Relaxed structures from a DFT study of Mn on Ga's site at the As core of the 90° Shockley partial in GaAs (F-43m)

They can include metastable forms and reference structures, such as a clean host or a free molecule. Learned potentials proposed many of the starting structures, and made any amorphous part.

The defect in the dipole's cell (As288Ga287Mn, charge -2, net moment 4 μB), relaxed in r2SCAN:
576
Lattice="19.6274 -19.6999 0.0151 21.968 19.6999 -0.0305 0 0 16.0337" pbc="T T T"
As 20.432 -16.827 0.026
Ga 22.72 -15.996 0.02
As 15.668 -13.544 0.016
As 22.623 -13.538 0.012
Ga 17.988 -12.72 0.017
As 17.964 -10.256 0.011
As 10.979 -10.247 0.026
Ga 20.284 -9.438 0.007
As 20.323 -6.977 0.005
Ga 22.641 -6.152 -0.002
Ga 29.518 -6.181 0.007
Ga 8.596 -6.113 0.021
Ga 15.702 -6.139 0.002
As 36.239 -3.81 0.003
As 8.505 -3.656 0.022
As 29.592 -3.727 -0.005
Ga 3.815 -2.866 0.027
Ga 18.189 -2.868 -0.002
As 18.531 -0.423 -0.003
As 35.412 2.796 -0.004
As 21.141 2.871 -0.009
Ga 30.591 3.653 0.036
Ga 37.723 3.688 -0.004
Ga 16.642 3.753 -0.005
As 30.591 6.136 0.032
As 16.711 6.188 0
As 23.584 6.162 -0.007
Ga 19.005 6.993 -0.005
Ga 25.917 6.975 -0.004
Ga 32.936 6.96 0.001
As 19.024 9.437 0.002
As 25.948 9.438 -0.002
Ga 14.43 10.214 0.016
Ga 21.322 10.263 -0.004
Ga 28.273 10.267 0.009
As 21.284 12.715 -0.001
As 28.246 12.731 -0.003
Ga 16.694 13.461 -0.002
Ga 23.586 13.541 -0.004
As 23.481 15.995 -0.005
Ga 18.854 16.797 -0.005
As 3.471 -0.415 0.1
Ga 1.136 0.416 0.056
Ga 7.912 0.399 0.062
As 14.405 12.647 0.053
Ga 31.912 -2.972 0.207
Ga 13.888 0.62 0.269
As 32.503 -0.606 0.746
Ga 11.645 0.611 1.304
As 34.761 -0.637 1.8
Ga 12.178 -6.048 1.946
As 12.242 -3.565 1.854
As 28.788 -0.469 1.908
Ga 24.332 0.423 1.915
As 10.969 2.932 1.895
Ga 8.702 7.013 1.944
As 16.968 -16.824 2.023
Ga 19.272 -15.993 2.027
As 19.163 -13.538 2.019
As 26.045 -13.505 1.99
Ga 14.46 -12.756 2.021
Ga 21.468 -12.718 2.013
As 14.462 -10.267 2.013
As 21.436 -10.262 2.008
As 28.305 -10.257 1.985
Ga 30.616 -9.503 1.995
Ga 9.818 -9.386 2.033
Ga 16.795 -9.438 2.017
Ga 23.738 -9.433 2.005
As 30.609 -7.08 1.998
As 16.838 -6.967 2.019
As 23.769 -6.981 2
As 9.829 -6.893 2.021
Ga 19.174 -6.154 2.01
Ga 26.076 -6.17 1.991
As 5.029 -3.668 2.038
As 19.304 -3.693 2.012
As 26.17 -3.715 1.983
Ga 35.122 -3.053 2.03
Ga 21.643 -2.858 1.992
Ga 28.479 -2.924 1.986
Ga 14.684 -2.808 1.979
As 21.972 -0.411 1.977
Ga 17.499 0.412 2.027
Ga 39.272 0.42 2.002
As 4.238 2.872 2.009
As 17.716 2.87 2
As 24.637 2.872 1.978
Ga 34.135 3.544 2.004
Ga 20.02 3.699 1.999
Ga 27.015 3.662 1.98
Ga 6.491 3.755 1.965
Ga 13.212 3.822 1.967
As 27.089 6.138 1.995
As 34.094 6.06 1.996
As 13.27 6.239 1.997
As 20.128 6.155 2
Ga 15.575 6.988 2.005
Ga 22.438 6.986 1.999
Ga 29.433 6.962 2.038
As 15.581 9.421 2.018
As 22.474 9.443 2.003
As 29.459 9.447 2.017
Ga 17.872 10.24 2.01
Ga 24.789 10.271 2.003
As 17.833 12.683 2.017
As 24.764 12.731 2.003
Ga 20.116 13.523 2.005
Ga 27.081 13.572 2.007
As 20.008 15.974 2.002
Ga 22.285 16.815 1.996
As 21.966 19.272 2.007
Ga 32.9 -6.309 2.107
Ga 7.349 -2.79 2.071
As 15.21 -0.398 2.059
Ga 4.662 0.425 2.083
As 31.685 2.767 2.098
As 32.866 -3.891 2.22
As 7.043 -0.336 2.212
Ga 31.052 0.359 2.412
As 11.757 -0.359 3.634
Ga 11.193 -2.748 3.916
Ga 27.655 0.394 3.879
Ga 35.691 0.386 3.938
Ga 9.858 3.803 3.925
As 9.846 6.233 3.94
As 20.432 -16.827 4.03
Ga 22.723 -15.998 4.029
As 15.667 -13.552 4.022
As 22.614 -13.546 4.018
Ga 17.988 -12.726 4.021
Ga 24.905 -12.723 4.009
As 10.98 -10.265 4.029
As 17.966 -10.264 4.016
As 24.862 -10.277 4.006
Ga 27.158 -9.477 3.994
Ga 13.302 -9.392 4.009
Ga 20.284 -9.445 4.012
As 20.324 -6.986 4.008
As 27.157 -7.045 3.997
As 13.323 -6.9 3.986
Ga 29.468 -6.33 4
Ga 22.638 -6.155 4.001
Ga 15.679 -6.111 4.021
Ga 8.675 -6 4.033
As 29.457 -3.918 3.981
As 22.757 -3.7 3.993
As 15.777 -3.643 4.029
As 8.704 -3.492 4.037
Ga 3.785 -2.874 4.029
Ga 25.074 -2.876 3.982
Ga 18.16 -2.849 4.014
As 3.447 -0.42 4.03
As 25.347 -0.423 3.958
As 38.084 -0.435 3.951
Ga 1.124 0.416 4.018
Ga 14.055 0.397 4.046
Ga 20.87 0.419 4.013
As 28.15 2.824 4.009
As 35.404 2.839 4.001
As 14.284 2.871 3.955
As 21.154 2.87 3.997
As 7.574 2.999 3.994
Ga 16.58 3.685 3.998
Ga 23.489 3.699 3.987
Ga 37.737 3.684 3.991
As 16.681 6.14 4.008
As 23.597 6.162 3.996
Ga 32.94 6.936 4.009
Ga 12.136 7.019 3.999
Ga 18.981 6.963 4.005
Ga 25.93 6.984 3.996
As 12.129 9.443 4.004
As 19.011 9.414 4.011
As 25.972 9.457 4.001
Ga 14.441 10.192 4.035
Ga 21.309 10.251 4.007
Ga 28.301 10.308 4.013
As 21.272 12.705 4.009
As 28.307 12.792 4.005
Ga 16.689 13.481 4.031
Ga 23.572 13.533 4.004
As 23.459 15.986 4.001
Ga 18.848 16.813 4.001
As 36.235 -3.775 4.062
As 18.52 -0.406 4.071
Ga 30.576 3.611 4.102
As 30.592 6.102 4.06
As 14.424 12.614 4.075
Ga 31.675 -3.048 4.209
Ga 8.079 0.611 4.295
As 31.134 -0.645 4.703
Ga 10.314 0.603 5.33
As 28.845 -0.633 5.746
As 10.942 2.927 5.907
As 16.948 -16.831 6.033
Ga 19.258 -16.005 6.033
As 19.152 -13.546 6.029
As 26.041 -13.505 6.026
Ga 14.5 -12.713 6.028
Ga 21.46 -12.728 6.024
As 21.425 -10.272 6.019
As 28.306 -10.262 5.998
As 14.48 -10.24 6.011
Ga 30.608 -9.481 6.023
Ga 9.819 -9.398 6.034
Ga 16.81 -9.429 6.019
Ga 23.727 -9.447 6.008
As 30.598 -7.057 6.03
As 16.851 -6.967 6.011
As 23.749 -6.998 6.008
As 9.829 -6.903 6.033
Ga 19.184 -6.155 6.011
Ga 26.055 -6.205 6.003
Ga 12.175 -6.053 6.011
As 26.117 -3.76 5.996
As 5.003 -3.695 6.022
As 19.314 -3.699 6.005
As 12.23 -3.564 6.007
Ga 28.419 -3.037 5.97
Ga 21.651 -2.867 6.002
Ga 35.059 -2.924 6.04
Ga 7.309 -2.809 6.019
As 34.754 -0.466 5.992
As 21.981 -0.42 6.007
Ga 24.301 0.433 5.983
Ga 39.236 0.409 5.97
As 4.231 2.876 6.021
As 17.694 2.865 6.008
As 24.621 2.879 5.999
Ga 13.232 3.717 5.969
Ga 20.013 3.685 5.999
Ga 26.983 3.691 5.99
Ga 34.23 3.67 6.046
Ga 6.495 3.756 6.022
As 20.123 6.144 6.006
As 34.149 6.141 6.017
As 13.257 6.165 5.988
As 27.079 6.157 6.007
Ga 8.706 7.002 5.961
Ga 15.556 6.961 6.015
Ga 22.436 6.974 6
Ga 29.426 6.97 6.043
As 15.575 9.4 6.038
As 22.47 9.432 6.006
As 29.456 9.451 6.021
Ga 17.868 10.228 6.017
Ga 24.785 10.256 6.004
As 17.836 12.672 6.027
As 24.754 12.715 6.003
Ga 20.114 13.531 6.012
Ga 27.066 13.553 6.001
As 20.006 15.986 6.009
Ga 22.286 16.825 6.005
As 21.973 19.284 5.989
Ga 32.896 -6.286 6.082
Ga 14.641 -2.78 6.056
As 6.757 -0.399 6.098
Ga 4.476 0.414 6.063
Ga 17.324 0.419 6.068
As 31.894 2.827 6.12
As 32.851 -3.863 6.152
As 14.93 -0.33 6.197
Ga 32.469 0.426 6.416
As 10.203 -0.385 7.638
Ga 10.817 -2.773 7.915
As 25.49 -0.423 7.924
Ga 27.888 0.408 7.875
Ga 9.872 3.774 7.927
As 20.425 -16.829 8.039
Ga 22.714 -16.001 8.035
As 15.67 -13.543 8.038
As 22.617 -13.543 8.028
Ga 17.989 -12.719 8.036
Ga 24.898 -12.685 8.018
As 10.98 -10.259 8.043
As 17.963 -10.255 8.029
As 24.869 -10.244 8.015
Ga 13.312 -9.421 8.02
Ga 20.282 -9.439 8.024
Ga 27.173 -9.447 8.002
As 20.32 -6.979 8.022
As 27.184 -7.006 8.01
As 13.354 -6.945 7.994
Ga 22.637 -6.155 8.016
Ga 29.486 -6.221 8.028
Ga 8.597 -6.113 8.037
Ga 15.702 -6.141 8.019
As 29.521 -3.782 8.013
As 36.209 -3.766 8.034
As 8.506 -3.656 8.038
As 15.831 -3.684 8.012
As 22.759 -3.695 8.011
Ga 3.813 -2.864 8.039
Ga 18.191 -2.869 8.015
Ga 25.081 -2.865 8.001
As 18.533 -0.425 8.013
As 38.2 -0.436 8.002
Ga 35.865 0.344 8.022
Ga 1.118 0.413 8.049
Ga 20.854 0.419 7.994
As 35.43 2.808 8.039
As 7.629 2.881 8.002
As 21.141 2.868 8.007
As 28.186 2.851 7.97
As 14.36 3.002 8.006
Ga 23.474 3.703 8.001
Ga 37.735 3.692 8.023
Ga 16.642 3.752 8.014
As 30.599 6.103 8.04
As 9.84 6.207 7.961
As 16.711 6.186 8.021
As 23.583 6.16 8.009
Ga 32.941 6.944 8.028
Ga 12.138 6.986 7.99
Ga 19.006 6.99 8.012
Ga 25.915 6.974 8.012
As 12.133 9.414 7.999
As 19.026 9.434 8.019
As 25.948 9.438 8.013
Ga 14.429 10.216 8.039
Ga 21.322 10.264 8.011
Ga 28.272 10.27 8.022
As 21.284 12.717 8.012
As 28.246 12.733 8.011
Ga 16.676 13.493 8.019
Ga 23.585 13.543 8.009
As 23.48 15.997 8.004
Ga 18.836 16.806 8.013
As 3.46 -0.414 8.103
Ga 7.913 0.4 8.078
Ga 30.599 3.608 8.091
As 14.399 12.651 8.08
Ga 31.811 -3.005 8.183
Ga 13.888 0.62 8.286
As 32.289 -0.653 8.587
Ga 11.646 0.612 9.321
As 12.242 -3.566 9.87
As 28.742 -0.475 9.947
Ga 24.327 0.422 9.942
As 10.97 2.933 9.912
As 16.969 -16.827 10.049
Ga 19.269 -15.995 10.046
As 19.164 -13.539 10.037
As 26.044 -13.505 10.006
Ga 14.46 -12.758 10.045
Ga 21.467 -12.72 10.031
As 14.462 -10.269 10.032
As 21.434 -10.264 10.026
As 28.306 -10.255 10.002
Ga 30.617 -9.497 10.014
Ga 9.818 -9.386 10.048
Ga 16.795 -9.438 10.036
Ga 23.735 -9.436 10.023
As 30.61 -7.075 10.017
As 16.838 -6.967 10.037
As 23.763 -6.985 10.019
As 9.83 -6.893 10.036
Ga 19.175 -6.155 10.028
Ga 26.068 -6.175 10.013
Ga 12.179 -6.048 9.962
As 19.305 -3.694 10.031
As 26.159 -3.722 10.008
Ga 21.643 -2.86 10.014
Ga 28.463 -2.93 10.018
Ga 35.104 -2.925 10.05
Ga 14.685 -2.808 9.995
As 34.684 -0.526 9.958
As 21.968 -0.412 9.996
Ga 17.501 0.411 10.044
Ga 39.29 0.417 10.009
As 4.236 2.872 10.024
As 17.717 2.868 10.017
As 24.635 2.871 9.994
Ga 20.021 3.697 10.015
Ga 27.012 3.665 10.002
Ga 6.489 3.754 9.981
Ga 13.212 3.823 9.984
As 27.088 6.14 10.007
As 34.097 6.051 10.026
As 13.27 6.241 10.015
As 20.13 6.152 10.016
Ga 8.703 7.015 9.961
Ga 15.574 6.992 10.024
Ga 22.439 6.985 10.015
Ga 29.434 6.963 10.04
As 15.58 9.426 10.039
As 22.474 9.443 10.017
As 29.459 9.447 10.023
Ga 17.871 10.245 10.021
Ga 24.789 10.272 10.017
As 17.833 12.687 10.021
As 24.763 12.732 10.016
Ga 20.116 13.526 10.016
Ga 27.08 13.573 10.021
As 20.01 15.974 10.009
Ga 22.286 16.814 10.005
As 21.98 19.271 10.009
Ga 32.89 -6.257 10.12
As 5.028 -3.666 10.05
Ga 7.348 -2.789 10.085
As 15.211 -0.398 10.075
Ga 4.655 0.424 10.09
As 31.697 2.745 10.135
Ga 34.152 3.53 10.054
As 32.858 -3.836 10.207
As 7.039 -0.335 10.223
Ga 31.018 0.337 10.392
As 11.756 -0.359 11.65
Ga 11.192 -2.748 11.931
Ga 27.644 0.404 11.917
Ga 9.857 3.805 11.942
As 20.433 -16.827 12.048
Ga 22.724 -15.998 12.046
As 15.674 -13.549 12.044
As 22.615 -13.546 12.036
Ga 17.991 -12.724 12.039
Ga 24.906 -12.721 12.026
As 10.98 -10.258 12.045
As 17.968 -10.262 12.034
As 24.865 -10.275 12.024
Ga 27.16 -9.472 12.011
Ga 13.302 -9.388 12.026
Ga 20.286 -9.443 12.03
As 20.325 -6.985 12.027
As 27.161 -7.041 12.016
As 13.323 -6.897 12.002
Ga 29.471 -6.316 12.018
Ga 22.639 -6.154 12.022
Ga 15.679 -6.109 12.039
Ga 8.675 -5.998 12.047
As 29.479 -3.908 12.001
As 36.25 -3.773 12.036
As 22.76 -3.699 12.017
As 15.778 -3.642 12.046
Ga 3.786 -2.876 12.043
Ga 25.077 -2.875 12.01
Ga 18.16 -2.849 12.032
As 3.454 -0.421 12.043
As 25.34 -0.422 11.986
As 38.203 -0.433 12.002
Ga 1.134 0.417 12.027
Ga 20.87 0.419 12.033
Ga 35.838 0.363 11.966
As 28.148 2.834 12.023
As 14.285 2.871 11.971
As 21.154 2.87 12.014
As 7.574 3 12.01
Ga 16.58 3.685 12.015
Ga 23.489 3.7 12.004
Ga 37.728 3.685 12.019
As 16.682 6.14 12.024
As 9.847 6.236 11.957
As 23.598 6.163 12.012
Ga 32.938 6.944 12.028
Ga 12.137 7.024 12.017
Ga 18.982 6.963 12.019
Ga 25.931 6.987 12.011
As 12.13 9.449 12.022
As 19.012 9.414 12.021
As 25.971 9.459 12.016
Ga 14.437 10.217 12.048
Ga 21.31 10.251 12.021
Ga 28.302 10.308 12.024
As 21.273 12.705 12.021
As 28.307 12.792 12.019
Ga 16.693 13.492 12.03
Ga 23.573 13.533 12.018
As 23.46 15.986 12.013
Ga 18.867 16.814 12.016
As 8.702 -3.49 12.052
As 18.521 -0.406 12.089
Ga 14.054 0.397 12.062
As 35.416 2.819 12.053
Ga 30.573 3.645 12.118
As 30.584 6.127 12.06
As 14.419 12.643 12.084
Ga 31.688 -2.989 12.206
Ga 8.074 0.611 12.31
As 31.241 -0.594 12.707
Ga 10.312 0.603 13.346
As 28.903 -0.612 13.739
As 10.941 2.926 13.923
As 19.159 -13.543 14.047
As 26.043 -13.502 14.043
Ga 14.496 -12.707 14.042
Ga 21.465 -12.724 14.042
As 21.431 -10.267 14.037
As 28.311 -10.255 14.015
As 14.482 -10.235 14.027
Ga 30.612 -9.47 14.041
Ga 9.818 -9.39 14.049
Ga 16.811 -9.426 14.036
Ga 23.732 -9.441 14.026
As 16.852 -6.965 14.028
As 23.759 -6.991 14.026
As 30.61 -7.044 14.044
As 9.828 -6.898 14.049
Ga 19.185 -6.153 14.03
Ga 26.066 -6.193 14.021
Ga 12.175 -6.05 14.027
As 5.002 -3.696 14.039
As 19.314 -3.698 14.023
As 26.147 -3.749 14.018
As 12.229 -3.562 14.024
Ga 28.452 -3.004 13.984
Ga 21.651 -2.865 14.021
Ga 35.124 -2.947 14.034
Ga 7.307 -2.809 14.036
As 34.815 -0.534 13.951
As 21.981 -0.418 14.029
Ga 24.3 0.435 14.008
Ga 39.319 0.413 14.002
As 4.231 2.877 14.039
As 17.695 2.865 14.024
As 24.619 2.882 14.016
Ga 13.232 3.717 13.985
Ga 20.014 3.687 14.016
Ga 26.981 3.697 14.003
Ga 34.171 3.673 14.046
Ga 6.495 3.757 14.04
As 20.124 6.147 14.022
As 13.257 6.165 14.004
As 27.079 6.162 14.023
As 34.147 6.15 14.033
Ga 8.708 7.007 13.979
Ga 15.555 6.966 14.028
Ga 22.437 6.975 14.017
As 15.574 9.406 14.046
As 22.47 9.433 14.023
As 29.455 9.459 14.036
Ga 17.87 10.226 14.027
Ga 24.786 10.257 14.021
As 17.841 12.667 14.026
As 24.753 12.716 14.021
Ga 20.12 13.526 14.028
Ga 27.067 13.55 14.018
As 20.018 15.978 14.024
Ga 22.297 16.821 14.024
As 22.031 19.283 14.023
As 16.959 -16.833 14.055
Ga 19.262 -16.001 14.053
Ga 32.901 -6.248 14.099
Ga 14.64 -2.779 14.073
As 6.755 -0.399 14.116
Ga 4.474 0.414 14.083
Ga 17.323 0.42 14.085
As 31.825 2.862 14.107
Ga 29.425 6.98 14.054
As 32.88 -3.822 14.159
As 14.93 -0.329 14.213
Mn 32.601 0.505 14.494
As 10.202 -0.385 15.655
Ga 10.816 -2.772 15.932
As 25.511 -0.417 15.941
Ga 35.921 0.343 15.906
Ga 27.923 0.412 15.858
Ga 9.872 3.773 15.943
Ga 24.904 -12.676 16.035
As 24.88 -10.232 16.032
Ga 13.312 -9.415 16.035
Ga 27.185 -9.428 16.018
As 27.211 -6.982 16.026
As 13.354 -6.941 16.01
As 15.83 -3.683 16.028
As 22.767 -3.692 16.026
Ga 25.09 -2.857 16.011
As 38.244 -0.441 16.014
Ga 20.852 0.421 16.013
As 7.629 2.88 16.02
As 28.187 2.86 15.982
As 14.36 3.002 16.022
Ga 23.475 3.706 16.019
As 9.84 6.207 15.977
Ga 12.138 6.984 16.005
As 12.134 9.413 16.014
